Relaxed surfaces of BaB2C2 (P4/mbm)

Miller indices refer to the conventional cell with roughly a = 5.5 Å, c = 4.5 Å. A slab's termination, or an adsorbate's site, needn't be the most stable one. Unless it was free, the lattice is the bulk crystal's, which may come from another functional.

A (001) slab (8 B, 4 Ba and 8 C atoms), relaxed in RPBE:
20
Lattice="5.4716 0 0 0 5.4716 0 0 0 24.9358" pbc="T T F"
Ba 2.736 2.736 8.246
B 3.523 0.752 10.17
C 1.878 0.861 10.18
B 0.752 1.949 10.17
C 4.611 1.878 10.18
B 4.719 3.523 10.17
C 0.861 3.593 10.18
C 3.593 4.611 10.18
B 1.949 4.719 10.17
Ba 0 0 12.423
Ba 2.736 2.736 12.513
B 3.488 0.787 14.766
C 1.875 0.857 14.756
C 4.614 1.875 14.756
B 0.787 1.984 14.766
B 4.685 3.488 14.766
C 0.857 3.596 14.756
C 3.596 4.614 14.756
B 1.984 4.685 14.766
Ba 0 0 16.69

A (001) slab with H added as an adsorbate (16 B, 8 Ba, 16 C and 1 H atoms), relaxed in RPBE with the first 22 atoms held:
41
Lattice="5.4716 5.4716 0 -5.4716 5.4716 0 0 0 24.9358" pbc="T T F"
Ba -2.736 2.736 6.996
Ba 2.736 2.736 6.996
C -0.861 1.878 8.93
B 0.752 1.949 8.92
B -0.752 3.523 8.92
C 0.861 3.593 8.93
C -1.878 4.611 8.93
C 3.593 4.611 8.93
B -3.523 4.719 8.92
B 1.949 4.719 8.92
B -1.949 6.224 8.92
B 3.523 6.224 8.92
C -3.593 6.332 8.93
C 1.878 6.332 8.93
C -0.861 7.35 8.93
B 0.752 7.42 8.92
B -0.752 8.994 8.92
C 0.861 9.065 8.93
Ba 0 0 11.173
Ba 0 5.472 11.173
Ba -2.736 2.736 11.263
Ba 2.736 2.736 11.263
C -0.864 1.886 13.483
B 0.781 1.99 13.504
B -0.78 3.498 13.508
C 0.864 3.597 13.504
C -1.858 4.632 13.526
B 1.989 4.679 13.522
C -3.595 6.338 13.501
B -1.973 6.267 13.529
C 1.868 6.322 13.502
B 3.483 6.265 13.535
C 3.61 4.62 13.603
B -3.445 4.75 13.622
C -0.843 7.363 13.589
B 0.758 7.393 13.565
B -0.812 8.953 13.748
C 0.896 9.067 13.936
H 1.238 8.772 14.966
Ba 0.017 5.399 15.52
Ba -0.1 0.194 15.568

A (001) slab with H added as an adsorbate (16 B, 8 Ba, 16 C and 1 H atoms), relaxed in RPBE with the first 22 atoms held:
41
Lattice="5.4716 5.4716 0 -5.4716 5.4716 0 0 0 24.9358" pbc="T T F"
Ba -2.736 2.736 6.996
Ba 2.736 2.736 6.996
C -0.861 1.878 8.93
B 0.752 1.949 8.92
B -0.752 3.523 8.92
C 0.861 3.593 8.93
C -1.878 4.611 8.93
C 3.593 4.611 8.93
B -3.523 4.719 8.92
B 1.949 4.719 8.92
B -1.949 6.224 8.92
B 3.523 6.224 8.92
C -3.593 6.332 8.93
C 1.878 6.332 8.93
C -0.861 7.35 8.93
B 0.752 7.42 8.92
B -0.752 8.994 8.92
C 0.861 9.065 8.93
Ba 0 0 11.173
Ba 0 5.472 11.173
Ba -2.736 2.736 11.263
Ba 2.736 2.736 11.263
C -0.859 1.877 13.384
B 0.787 1.984 13.418
B -0.787 3.488 13.418
C 0.859 3.594 13.384
C -1.875 4.612 13.481
C 3.599 4.621 13.529
B -3.5 4.692 13.54
B 1.983 4.689 13.49
C -3.596 6.331 13.481
B -1.972 6.251 13.54
C 1.873 6.322 13.529
B 3.489 6.254 13.49
C -0.855 7.347 13.574
B 0.777 7.443 13.59
B -0.777 8.972 13.59
C 0.855 9.067 13.574
Ba -0.013 0.337 15.602
Ba 0.013 5.134 15.602
H 0 2.736 16.922

A (001) slab (16 B, 8 Ba and 16 C atoms), relaxed in RPBE with the first 22 atoms held:
40
Lattice="5.4716 5.4716 0 -5.4716 5.4716 0 0 0 24.9358" pbc="T T F"
Ba -2.736 2.736 6.996
Ba 2.736 2.736 6.996
C -0.861 1.878 8.93
B 0.752 1.949 8.92
B -0.752 3.523 8.92
C 0.861 3.593 8.93
C -1.878 4.611 8.93
C 3.593 4.611 8.93
B -3.523 4.719 8.92
B 1.949 4.719 8.92
B -1.949 6.224 8.92
B 3.523 6.224 8.92
C -3.593 6.332 8.93
C 1.878 6.332 8.93
C -0.861 7.35 8.93
B 0.752 7.42 8.92
B -0.752 8.994 8.92
C 0.861 9.065 8.93
Ba 0 0 11.173
Ba 0 5.472 11.173
Ba -2.736 2.736 11.263
Ba 2.736 2.736 11.263
C -0.86 1.869 13.495
B 0.785 1.98 13.511
B -0.787 3.483 13.506
C 0.857 3.593 13.5
C -1.874 4.61 13.498
C 3.596 4.609 13.504
B -3.488 4.682 13.517
B 1.982 4.681 13.508
C -3.599 6.326 13.506
B -1.986 6.254 13.508
C 1.872 6.326 13.492
B 3.485 6.253 13.507
C -0.86 7.342 13.495
B 0.785 7.454 13.508
B -0.788 8.955 13.516
C 0.857 9.066 13.511
Ba -0.001 5.47 15.431
Ba 5.465 5.472 15.436
